Relaxed structures from a DFT study of a vacancy of Ge next to a vacancy of Si in SiGe (F-43m)

They can include metastable forms and reference structures, such as a clean host or a free molecule. Learned potentials proposed many of the starting structures, and made any amorphous part.

A periodic cell (127 Ge and 127 Si atoms, charge -1, net moment 1 μB), relaxed in HSE06:
254
Lattice="-11.1025 11.1025 11.1025 11.1025 -11.1025 11.1025 11.1025 11.1025 -11.1025" pbc="T T T"
Ge 11.094 11.097 -8.331
Si 12.484 9.711 -6.943
Si 9.709 12.494 -6.944
Ge 13.882 5.558 -5.556
Ge 11.097 8.318 -5.557
Ge 8.321 11.102 -5.558
Ge 5.551 13.896 -5.552
Si 15.267 4.171 -4.159
Si 6.942 6.918 -4.174
Si 12.493 6.943 -4.165
Si 9.71 9.713 -4.17
Si 6.939 12.497 -4.168
Ge 13.885 2.782 -2.765
Ge 19.407 2.779 -2.76
Ge 5.555 5.546 -2.774
Ge 11.109 5.553 -2.775
Ge 8.325 8.319 -2.785
Ge 5.546 11.105 -2.788
Ge 11.097 11.104 -2.782
Si 9.726 1.389 -1.384
Si 15.27 1.389 -1.377
Si 1.382 4.165 -1.382
Si 6.948 4.158 -1.391
Si 12.499 4.177 -1.377
Si 4.164 6.937 -1.388
Si 9.717 6.938 -1.389
Si 1.4 9.716 -1.398
Si 6.93 9.711 -1.402
Si 12.479 9.717 -1.392
Si 4.161 12.504 -1.404
Ge 13.885 -0.004 0.011
Ge 5.557 2.769 -0.006
Ge 11.112 2.784 0.005
Ge 16.647 2.786 0.013
Ge 2.783 5.544 0.001
Ge 8.332 5.551 0
Ge 13.882 5.578 0.01
Ge 0.037 8.311 -0.017
Ge 5.55 8.327 -0.001
Ge 11.101 8.333 -0.003
Ge 2.779 11.112 -0.008
Ge 8.311 11.099 -0.012
Ge 5.549 13.904 -0.028
Ge 2.767 16.682 -0.041
Si 1.383 1.384 1.384
Si 6.954 1.392 1.386
Si 12.499 1.394 1.395
Si 18.038 1.391 1.392
Si 4.169 4.153 1.386
Si 9.75 4.199 1.393
Si 15.269 4.187 1.399
Si 1.404 6.93 1.388
Si 6.934 6.932 1.387
Si 12.573 7.047 1.396
Si -1.341 9.674 1.372
Si 4.163 9.719 1.384
Si 9.684 9.702 1.376
Si 1.385 12.486 1.389
Si 6.928 12.498 1.372
Si 4.158 15.287 1.36
Si 1.354 18.012 1.38
Ge 5.555 -0.002 2.77
Ge 11.106 0.001 2.775
Ge 16.649 -0.002 2.783
Ge 2.774 2.771 2.774
Ge 8.349 2.794 2.773
Ge 13.881 2.792 2.785
Ge 5.551 5.543 2.778
Ge 0 5.56 2.777
Ge 11.156 5.616 2.771
Ge 2.782 8.328 2.778
Ge 8.315 8.318 2.78
Ge -2.757 8.366 2.778
Ge 0.001 11.097 2.78
Ge 5.55 11.103 2.777
Ge 11.063 11.084 2.754
Ge 2.777 13.885 2.762
Ge 8.316 13.873 2.772
Ge -0.053 16.592 2.765
Ge 2.754 19.414 2.766
Si 4.162 -4.157 4.157
Si 6.947 -1.386 4.162
Si 12.495 -1.394 4.158
Si 18.042 -1.399 4.158
Si 4.167 1.387 4.163
Si 9.726 1.399 4.165
Si 15.26 1.393 4.175
Si 1.388 4.166 4.162
Si 6.95 4.167 4.167
Si 12.506 4.2 4.17
Si 4.166 6.936 4.166
Si -1.387 6.956 4.165
Si 9.732 6.959 4.169
Si 1.394 9.714 4.168
Si 6.93 9.702 4.176
Si -1.371 12.5 4.177
Si 4.161 12.491 4.165
Si 9.703 12.486 4.163
Si -4.171 15.184 4.172
Si 1.395 15.27 4.159
Si 6.929 15.264 4.154
Si -1.394 18.02 4.161
Ge 5.545 -2.764 5.547
Ge 11.109 -2.778 5.547
Ge 16.655 -2.792 5.543
Ge 2.77 0.002 5.548
Ge -0.009 2.784 5.547
Ge -2.783 5.584 5.549
Ge 13.909 5.622 5.518
Ge 11.141 8.371 5.525
Ge -2.745 11.105 5.544
Ge 0.024 13.882 5.55
Ge -2.779 16.616 5.541
Ge 8.332 0.009 5.551
Ge 13.861 0.002 5.563
Ge 5.559 2.774 5.555
Ge 11.106 2.796 5.56
Ge 2.781 5.549 5.555
Ge 8.339 5.553 5.565
Ge 0.009 8.327 5.562
Ge 5.553 8.299 5.58
Ge 2.783 11.09 5.567
Ge 8.318 11.099 5.555
Ge 5.547 13.879 5.555
Si -4.181 7.063 6.843
Si 6.929 -4.161 6.929
Si 12.49 -4.17 6.939
Si 4.161 -1.379 6.941
Si 9.723 -1.387 6.931
Si 15.268 -1.394 6.927
Si 1.381 1.394 6.935
Si 6.937 1.381 6.95
Si -1.395 4.18 6.939
Si 4.167 4.16 6.943
Si 15.263 4.202 6.919
Si 12.501 6.973 6.921
Si -1.377 9.72 6.945
Si 9.721 9.712 6.932
Si -4.15 12.5 6.913
Si 1.4 12.491 6.949
Si 6.931 12.486 6.946
Si -6.936 15.249 6.943
Si -1.372 15.262 6.938
Si 9.673 -6.923 6.957
Si 12.465 1.392 6.963
Si 9.704 4.155 6.968
Si 1.394 6.931 6.951
Si 6.935 6.896 6.983
Si 4.164 9.688 6.967
Ge 13.865 -8.318 8.331
Ge 11.097 -5.554 8.327
Ge 5.547 -5.537 8.334
Ge 2.772 -2.77 8.327
Ge 8.342 -2.788 8.298
Ge 13.884 -2.778 8.318
Ge 5.548 -0.004 8.341
Ge -2.773 2.785 8.327
Ge 2.779 2.775 8.32
Ge 13.872 2.798 8.317
Ge 0.007 5.545 8.342
Ge -5.545 5.627 8.262
Ge 11.109 5.565 8.32
Ge -2.774 8.339 8.316
Ge 8.333 8.311 8.333
Ge -5.549 11.13 8.29
Ge 0.015 11.098 8.336
Ge 5.55 11.092 8.34
Ge -2.763 13.878 8.321
Ge 11.06 0.001 8.371
Ge 8.306 2.756 8.372
Ge 5.558 5.473 8.4
Ge 2.786 8.281 8.371
Si 6.929 -6.927 9.728
Si 9.722 -4.162 9.709
Si 4.164 -4.143 9.725
Si 6.957 -1.425 9.685
Si -1.386 1.386 9.722
Si 4.148 1.392 9.72
Si 1.396 4.143 9.733
Si -4.17 4.205 9.677
Si 12.467 4.16 9.718
Si -1.39 6.94 9.711
Si 9.699 6.906 9.729
Si -6.949 6.999 9.65
Si -4.175 9.726 9.692
Si 1.399 9.702 9.729
Si 6.939 9.697 9.722
Si -6.94 12.493 9.702
Si 9.635 1.354 9.802
Si 6.891 4.031 9.844
Si 4.165 6.864 9.78
Ge 11.095 -8.324 11.106
Ge 8.325 -5.533 11.106
Ge 5.55 -2.735 11.1
Ge 2.778 -0.01 11.086
Ge 0.013 2.763 11.126
Ge 11.071 2.761 11.121
Ge 8.31 5.49 11.125
Ge -2.775 5.553 11.098
Ge -5.556 8.336 11.085
Ge 0.013 8.306 11.111
Ge 5.556 8.298 11.119
Ge 11.102 8.317 11.083
Ge -8.329 11.104 11.092
Ge -2.773 11.099 11.093
Ge 8.325 11.098 11.102
Ge 8.235 -0.089 11.208
Ge 2.799 5.431 11.203
Ge 5.568 2.514 11.308
Si 9.711 -6.929 12.492
Si 6.952 -4.121 12.485
Si 4.44 -1.069 12.461
Si 1.399 1.346 12.52
Si 9.609 4.04 12.536
Si -1.39 4.155 12.491
Si -4.167 6.944 12.48
Si 1.403 6.901 12.506
Si 6.926 6.89 12.505
Si -6.949 9.71 12.484
Si -1.381 9.707 12.487
Si 4.169 9.701 12.497
Si 9.711 9.701 12.483
Si 4.172 3.961 12.647
Si 6.588 0.698 12.866
Ge 2.936 -2.573 13.811
Ge 8.32 -8.316 13.88
Ge 5.562 -5.51 13.87
Ge 8.153 2.541 13.871
Ge 0.011 5.519 13.888
Ge 5.548 5.484 13.906
Ge -5.557 5.557 13.867
Ge -2.769 8.32 13.875
Ge 2.785 8.308 13.884
Ge 8.32 8.302 13.872
Ge 2.771 2.534 14.129
Si 6.987 -1.063 14.98
Si 4.199 -4.06 15.221
Si 1.436 -1.311 15.228
Si 6.935 -6.915 15.263
Si 1.382 4.113 15.309
Si -1.382 6.924 15.269
Si 4.165 6.906 15.269
Ge 2.798 0.308 16.408
Ge 5.611 -2.552 16.46
Ge 5.501 2.738 16.645
Ge -2.796 5.555 16.647
Ge -0.061 2.796 16.685
Ge 2.771 5.533 16.667
Si 4.171 -1.202 17.853
Si 1.384 1.426 18.008
Ge 2.805 -2.668 19.315
Ge 0.007 0.008 19.408
Si 1.396 -1.381 20.788
Si -1.388 1.391 20.811

A periodic cell (127 Ge and 127 Si atoms, charge -2, net moment 2 μB), relaxed in r2SCAN:
254
Lattice="-11.0935 11.0935 11.0935 11.0935 -11.0935 11.0935 11.0935 11.0935 -11.0935" pbc="T T T"
Ge 11.085 11.089 -8.323
Si 12.469 9.698 -6.935
Si 9.699 12.483 -6.937
Ge 11.076 8.302 -5.554
Ge 8.311 11.091 -5.554
Ge 13.867 5.55 -5.55
Si 15.255 4.165 -4.157
Si 6.929 6.906 -4.17
Si 12.477 6.934 -4.161
Si 9.697 9.702 -4.167
Si 6.929 12.487 -4.166
Ge 13.871 2.78 -2.765
Ge 5.536 5.524 -2.787
Ge 11.089 5.545 -2.776
Ge 8.314 8.307 -2.783
Ge 13.859 8.325 -2.773
Ge 5.544 11.094 -2.78
Ge 11.084 11.093 -2.782
Si 9.706 1.39 -1.388
Si 15.258 1.389 -1.379
Si 1.386 4.157 -1.382
Si 6.936 4.155 -1.393
Si 12.483 4.174 -1.378
Si 4.162 6.924 -1.394
Si 9.709 6.935 -1.385
Si 1.394 9.705 -1.394
Si 6.932 9.703 -1.394
Si 4.158 12.49 -1.397
Ge 13.873 -0.002 0.008
Ge 19.411 -0.002 0.002
Ge 5.549 2.767 -0.004
Ge 11.097 2.78 0.001
Ge 16.637 2.784 0.008
Ge 2.778 5.542 0.002
Ge 8.321 5.547 -0.002
Ge 13.867 5.574 0.009
Ge 0.025 8.308 -0.012
Ge 5.546 8.317 -0.004
Ge 11.096 8.329 0
Ge 2.773 11.101 -0.005
Ge 8.32 11.09 -0.004
Ge 5.548 13.885 -0.02
Ge 2.762 16.644 -0.015
Si 1.382 1.384 1.385
Si 6.944 1.392 1.386
Si 12.486 1.393 1.391
Si 18.022 1.39 1.392
Si 4.167 4.154 1.386
Si 9.736 4.193 1.39
Si 15.257 4.183 1.394
Si 1.398 6.927 1.388
Si 6.937 6.934 1.388
Si 12.558 7.037 1.401
Si -1.36 9.672 1.374
Si 4.161 9.709 1.382
Si 9.712 9.714 1.393
Si 1.378 12.473 1.391
Si 6.933 12.486 1.376
Si 4.155 15.259 1.376
Si 1.35 17.993 1.387
Ge 5.546 -0.001 2.771
Ge 11.099 0.001 2.775
Ge 16.633 -0.002 2.781
Ge 2.771 2.773 2.772
Ge 8.339 2.791 2.772
Ge 13.868 2.789 2.779
Ge 5.55 5.545 2.775
Ge -0.006 5.559 2.776
Ge 11.141 5.606 2.768
Ge 2.776 8.324 2.776
Ge 8.325 8.321 2.777
Ge -2.775 8.366 2.785
Ge -0.012 11.091 2.78
Ge 5.549 11.093 2.773
Ge 2.771 13.866 2.768
Ge 8.324 13.861 2.771
Ge -0.059 16.578 2.768
Ge 5.545 16.639 2.769
Ge 2.752 19.395 2.768
Si 4.159 -4.158 4.157
Si 6.938 -1.384 4.159
Si 12.487 -1.394 4.157
Si 18.023 -1.398 4.156
Si 4.159 1.387 4.16
Si 9.717 1.396 4.162
Si 15.243 1.391 4.17
Si 1.383 4.165 4.158
Si 6.944 4.165 4.164
Si 12.494 4.194 4.165
Si 4.163 6.935 4.161
Si -1.396 6.954 4.159
Si 9.731 6.956 4.17
Si 1.386 9.71 4.162
Si 6.935 9.699 4.171
Si -1.389 12.49 4.176
Si 4.16 12.48 4.161
Si 6.934 15.248 4.153
Si 1.386 15.254 4.159
Si -1.412 17.993 4.161
Ge 5.544 -2.768 5.544
Ge 11.1 -2.778 5.544
Ge 16.636 -2.792 5.539
Ge 2.766 -0.003 5.544
Ge 8.324 0.007 5.547
Ge -0.009 2.78 5.543
Ge 5.552 2.773 5.549
Ge 16.635 2.789 5.545
Ge 2.776 5.549 5.547
Ge -2.783 5.574 5.545
Ge 13.895 5.611 5.519
Ge 11.147 8.368 5.518
Ge 8.326 11.093 5.549
Ge 0.01 13.869 5.546
Ge 5.548 13.866 5.549
Ge -2.811 16.581 5.526
Ge 13.851 0 5.562
Ge 11.097 2.792 5.555
Ge 8.334 5.55 5.558
Ge 0 8.325 5.554
Ge 5.552 8.301 5.569
Ge -2.76 11.097 5.551
Ge 2.776 11.09 5.554
Si 9.701 -6.936 6.934
Si 6.932 -4.165 6.923
Si 12.486 -4.173 6.927
Si 4.158 -1.383 6.935
Si 9.714 -1.388 6.926
Si 15.257 -1.394 6.926
Si 1.379 1.391 6.929
Si 6.929 1.379 6.943
Si -1.396 4.174 6.93
Si 4.161 4.16 6.935
Si 15.248 4.194 6.919
Si 1.387 6.934 6.937
Si -4.175 7.04 6.851
Si 12.489 6.959 6.924
Si -1.385 9.716 6.94
Si 4.162 9.697 6.945
Si 9.724 9.704 6.928
Si -4.188 12.494 6.894
Si 1.392 12.484 6.941
Si 6.935 12.477 6.938
Si -1.392 15.246 6.93
Si 12.454 1.389 6.959
Si 9.696 4.151 6.96
Si 6.932 6.898 6.971
Ge 8.315 -8.316 8.327
Ge 13.855 -8.315 8.322
Ge 11.094 -5.552 8.319
Ge 5.544 -5.535 8.325
Ge 8.331 -2.785 8.296
Ge 13.869 -2.778 8.313
Ge 5.541 -0.003 8.332
Ge -2.775 2.78 8.317
Ge 2.774 2.775 8.312
Ge 13.859 2.792 8.316
Ge 0.003 5.545 8.325
Ge -5.542 5.608 8.27
Ge 11.097 5.554 8.317
Ge -2.774 8.33 8.316
Ge 2.78 8.302 8.337
Ge 8.33 8.308 8.324
Ge -5.541 11.101 8.302
Ge 0.008 11.093 8.328
Ge 5.549 11.089 8.328
Ge -2.785 13.856 8.305
Ge 11.048 0.001 8.366
Ge 8.298 2.756 8.36
Ge 5.552 5.483 8.381
Si 6.932 -6.923 9.713
Si 9.714 -4.162 9.699
Si 4.16 -4.141 9.715
Si 1.378 -1.378 9.705
Si 6.945 -1.422 9.682
Si -1.386 1.39 9.707
Si 4.144 1.394 9.712
Si -4.164 4.194 9.675
Si 1.389 4.152 9.712
Si 12.453 4.151 9.717
Si -1.389 6.936 9.703
Si 4.159 6.898 9.733
Si 9.69 6.901 9.723
Si -6.944 6.956 9.681
Si -4.167 9.714 9.7
Si 1.394 9.702 9.716
Si 6.936 9.694 9.712
Si -6.934 12.478 9.695
Si 9.621 1.353 9.793
Si 6.886 4.04 9.821
Ge 11.086 -8.316 11.098
Ge 8.315 -5.527 11.098
Ge 5.531 -2.728 11.095
Ge 2.769 0 11.082
Ge 0.014 2.762 11.105
Ge 11.054 2.757 11.115
Ge -2.771 5.547 11.091
Ge 2.794 5.486 11.132
Ge 8.298 5.491 11.115
Ge -5.551 8.321 11.088
Ge 0.009 8.307 11.099
Ge 5.552 8.298 11.102
Ge 11.09 8.308 11.083
Ge -8.323 11.093 11.087
Ge -2.77 11.09 11.092
Ge 8.211 -0.073 11.203
Ge 5.55 2.553 11.281
Si 9.701 -6.923 12.481
Si 6.938 -4.115 12.473
Si 4.414 -1.073 12.464
Si 1.426 1.4 12.507
Si 9.596 4.043 12.528
Si -1.381 4.155 12.477
Si -4.162 6.935 12.476
Si 1.397 6.906 12.484
Si 6.917 6.892 12.496
Si -6.945 9.7 12.478
Si -1.38 9.703 12.481
Si 4.164 9.695 12.484
Si 9.702 9.694 12.477
Si 4.141 4.044 12.551
Si 6.566 0.74 12.857
Ge 2.921 -2.578 13.813
Ge 8.312 -8.309 13.869
Ge 5.553 -5.507 13.86
Ge 0.017 0.007 13.86
Ge 8.137 2.557 13.862
Ge 0.013 5.524 13.877
Ge 5.537 5.484 13.877
Ge -2.77 8.317 13.867
Ge 2.781 8.302 13.87
Ge 8.311 8.298 13.861
Ge 2.857 2.619 14.03
Si 6.955 -1.07 14.997
Si 6.926 -6.911 15.25
Si 4.194 -4.06 15.217
Si 1.41 4.11 15.242
Si 1.479 -1.29 15.257
Si -1.376 1.385 15.253
Si 6.866 4.045 15.272
Si -1.381 6.924 15.251
Si 4.16 6.898 15.253
Ge 5.598 -2.574 16.487
Ge 2.912 0.234 16.497
Ge 5.386 2.621 16.554
Ge -2.776 5.542 16.635
Ge 2.769 5.517 16.644
Ge -0.004 2.779 16.652
Si 4.155 -1.287 17.932
Si 1.418 1.385 17.994
Si 4.171 4.11 18.002
Ge 2.802 -2.724 19.359
Ge 0.015 0.011 19.398
Si 1.391 -1.389 20.782
Si -1.384 1.385 20.797

A periodic cell (127 Ge and 127 Si atoms, charge -2, net moment 2 μB), relaxed in HSE06:
254
Lattice="-11.1025 11.1025 11.1025 11.1025 -11.1025 11.1025 11.1025 11.1025 -11.1025" pbc="T T T"
Ge 11.094 11.098 -8.33
Si 12.478 9.704 -6.941
Si 9.707 12.493 -6.943
Ge 13.877 5.555 -5.555
Ge 11.085 8.308 -5.559
Ge 8.319 11.1 -5.557
Si 15.267 4.168 -4.161
Si 6.935 6.912 -4.174
Si 12.487 6.939 -4.164
Si 9.707 9.71 -4.169
Si 6.936 12.497 -4.168
Ge 13.882 2.782 -2.767
Ge 5.541 5.529 -2.789
Ge 11.097 5.549 -2.779
Ge 8.321 8.314 -2.785
Ge 13.87 8.331 -2.775
Ge 5.549 11.104 -2.782
Ge 11.096 11.102 -2.781
Si 9.711 1.392 -1.392
Si 15.27 1.39 -1.38
Si 1.386 4.162 -1.381
Si 6.941 4.158 -1.394
Si 12.493 4.178 -1.379
Si 4.165 6.93 -1.394
Si 9.718 6.941 -1.385
Si 1.396 9.714 -1.396
Si 6.939 9.711 -1.395
Si 4.162 12.501 -1.399
Ge 13.883 -0.002 0.007
Ge 19.426 -0.002 0.003
Ge 5.553 2.769 -0.005
Ge 11.104 2.782 -0.001
Ge 16.65 2.786 0.009
Ge 2.781 5.546 0.003
Ge 8.328 5.551 -0.003
Ge 13.878 5.579 0.01
Ge 0.027 8.314 -0.014
Ge 5.551 8.324 -0.004
Ge 11.107 8.336 0
Ge 2.776 11.111 -0.004
Ge 8.328 11.099 -0.003
Ge 5.553 13.898 -0.022
Ge 2.764 16.658 -0.016
Si 1.383 1.384 1.386
Si 6.95 1.394 1.388
Si 12.495 1.395 1.391
Si 18.036 1.391 1.394
Si 4.171 4.158 1.388
Si 9.747 4.199 1.392
Si 15.269 4.187 1.395
Si 1.4 6.933 1.389
Si 6.943 6.94 1.389
Si 12.576 7.05 1.404
Si -1.358 9.677 1.375
Si 4.165 9.718 1.383
Si 9.721 9.722 1.395
Si 1.378 12.483 1.392
Si 6.939 12.497 1.376
Si 4.159 15.272 1.376
Si 1.348 18.004 1.389
Ge 5.55 -0.001 2.772
Ge 11.108 0.001 2.777
Ge 16.645 -0.002 2.784
Ge 2.773 2.775 2.775
Ge 8.348 2.795 2.773
Ge 13.879 2.792 2.781
Ge -0.006 5.564 2.778
Ge 5.556 5.55 2.778
Ge 11.155 5.616 2.77
Ge 2.779 8.332 2.778
Ge 8.333 8.328 2.78
Ge -2.775 8.37 2.785
Ge -0.012 11.099 2.782
Ge 5.554 11.102 2.776
Ge 2.773 13.878 2.77
Ge 8.331 13.872 2.773
Ge -0.063 16.587 2.769
Ge 5.549 16.653 2.771
Ge 2.752 19.409 2.769
Si 6.943 -1.384 4.162
Si 12.497 -1.395 4.159
Si 18.038 -1.399 4.16
Si 4.162 1.387 4.164
Si 9.725 1.399 4.165
Si 15.255 1.393 4.174
Si 1.385 4.169 4.162
Si 6.95 4.169 4.168
Si 12.505 4.199 4.169
Si 4.167 6.94 4.165
Si -1.397 6.958 4.163
Si 9.741 6.962 4.174
Si 1.387 9.718 4.165
Si 6.941 9.707 4.175
Si -1.389 12.5 4.179
Si 4.163 12.49 4.164
Si 1.387 15.267 4.162
Si 6.939 15.26 4.156
Si -1.414 18.006 4.164
Ge 5.548 -2.77 5.548
Ge 11.109 -2.779 5.548
Ge 16.65 -2.794 5.543
Ge 2.767 -0.004 5.548
Ge -0.009 2.782 5.548
Ge 13.907 5.618 5.522
Ge 11.159 8.377 5.522
Ge -2.816 16.592 5.529
Ge 8.331 0.008 5.551
Ge 13.861 0.001 5.568
Ge 5.557 2.775 5.554
Ge 11.107 2.795 5.559
Ge 16.649 2.792 5.55
Ge -2.786 5.579 5.55
Ge 2.779 5.554 5.552
Ge 8.342 5.555 5.563
Ge 0 8.331 5.558
Ge 5.557 8.306 5.575
Ge -2.765 11.107 5.55
Ge 2.779 11.098 5.559
Ge 8.333 11.101 5.554
Ge 0.01 13.881 5.551
Ge 5.552 13.877 5.553
Si 9.707 -6.941 6.941
Si 6.937 -4.169 6.927
Si 12.495 -4.174 6.934
Si 4.161 -1.385 6.94
Si 9.722 -1.388 6.931
Si 15.27 -1.395 6.932
Si 1.381 1.392 6.935
Si 6.935 1.381 6.949
Si -1.397 4.178 6.936
Si 4.165 4.164 6.94
Si 15.261 4.199 6.924
Si 1.388 6.939 6.943
Si 12.499 6.964 6.93
Si -4.18 7.052 6.851
Si -1.389 9.723 6.943
Si 9.733 9.711 6.934
Si -4.196 12.503 6.894
Si 1.393 12.494 6.946
Si 6.941 12.487 6.943
Si -1.394 15.258 6.935
Si 12.463 1.391 6.967
Si 9.704 4.153 6.967
Si 6.938 6.901 6.979
Si 4.165 9.704 6.951
Ge 8.321 -8.323 8.335
Ge 13.864 -8.322 8.331
Ge 11.103 -5.556 8.326
Ge 5.548 -5.54 8.332
Ge 8.34 -2.788 8.3
Ge 13.881 -2.779 8.32
Ge 5.545 -0.003 8.339
Ge -2.775 2.782 8.325
Ge 2.777 2.778 8.318
Ge 13.87 2.795 8.322
Ge 0.003 5.549 8.333
Ge -5.546 5.617 8.273
Ge 11.106 5.559 8.323
Ge -2.777 8.336 8.322
Ge 2.783 8.308 8.345
Ge 8.337 8.313 8.331
Ge -5.547 11.11 8.307
Ge 0.005 11.102 8.333
Ge 5.554 11.097 8.335
Ge -2.791 13.867 8.308
Ge 11.055 0.002 8.375
Ge 8.304 2.758 8.369
Ge 5.557 5.484 8.391
Si 6.937 -6.929 9.721
Si 9.722 -4.165 9.707
Si 4.163 -4.145 9.723
Si 1.383 -1.38 9.716
Si 6.951 -1.426 9.685
Si -1.384 1.392 9.718
Si 4.147 1.396 9.718
Si -4.168 4.2 9.681
Si 1.391 4.155 9.721
Si 12.462 4.153 9.725
Si -1.391 6.941 9.711
Si 4.162 6.903 9.742
Si 9.697 6.905 9.732
Si -6.95 6.963 9.688
Si -4.171 9.722 9.707
Si 1.393 9.71 9.722
Si 6.942 9.701 9.719
Si -6.94 12.488 9.703
Si 9.624 1.353 9.805
Si 6.888 4.036 9.835
Ge 11.095 -8.323 11.108
Ge 8.323 -5.532 11.106
Ge 5.539 -2.732 11.102
Ge 2.777 0.001 11.093
Ge 0.019 2.763 11.119
Ge 11.061 2.758 11.125
Ge 2.798 5.489 11.143
Ge 8.304 5.492 11.125
Ge -2.773 5.551 11.1
Ge -5.556 8.328 11.096
Ge 0.009 8.314 11.108
Ge 5.556 8.305 11.111
Ge 11.099 8.313 11.091
Ge -8.33 11.101 11.095
Ge -2.773 11.099 11.101
Ge 8.216 -0.082 11.213
Ge 5.555 2.541 11.3
Si 9.709 -6.929 12.492
Si 6.945 -4.12 12.483
Si 4.437 -1.065 12.47
Si 1.433 1.4 12.523
Si 9.596 4.038 12.541
Si -1.382 4.158 12.488
Si -4.165 6.94 12.485
Si 1.398 6.911 12.494
Si 6.924 6.898 12.505
Si -6.951 9.707 12.488
Si -1.382 9.711 12.49
Si 4.167 9.703 12.493
Si 9.71 9.701 12.487
Si 4.148 4.046 12.561
Si 6.564 0.708 12.872
Ge 2.935 -2.569 13.823
Ge 8.318 -8.316 13.881
Ge 5.558 -5.511 13.871
Ge 0.019 0.007 13.873
Ge 8.133 2.544 13.873
Ge 0.013 5.529 13.889
Ge 5.542 5.49 13.887
Ge -2.772 8.324 13.878
Ge 2.783 8.308 13.881
Ge 8.318 8.305 13.873
Ge 2.862 2.628 14.05
Si 6.963 -1.062 14.992
Si 4.199 -4.062 15.229
Si 6.931 -6.916 15.262
Si 1.484 -1.287 15.271
Si -1.377 1.386 15.266
Si 6.871 4.048 15.281
Si 1.408 4.117 15.261
Si -6.941 6.941 15.262
Si -1.382 6.93 15.264
Si 4.164 6.904 15.265
Ge 5.603 -2.566 16.491
Ge 2.916 0.245 16.51
Ge 5.382 2.63 16.566
Ge -2.779 5.546 16.648
Ge -0.005 2.781 16.668
Ge 2.769 5.525 16.659
Si 4.157 -1.285 17.944
Si 1.416 1.387 18.013
Si 4.168 4.118 18.021
Ge 2.805 -2.725 19.372
Ge 0.013 0.01 19.415
Si 1.392 -1.391 20.799
Si -1.386 1.386 20.815
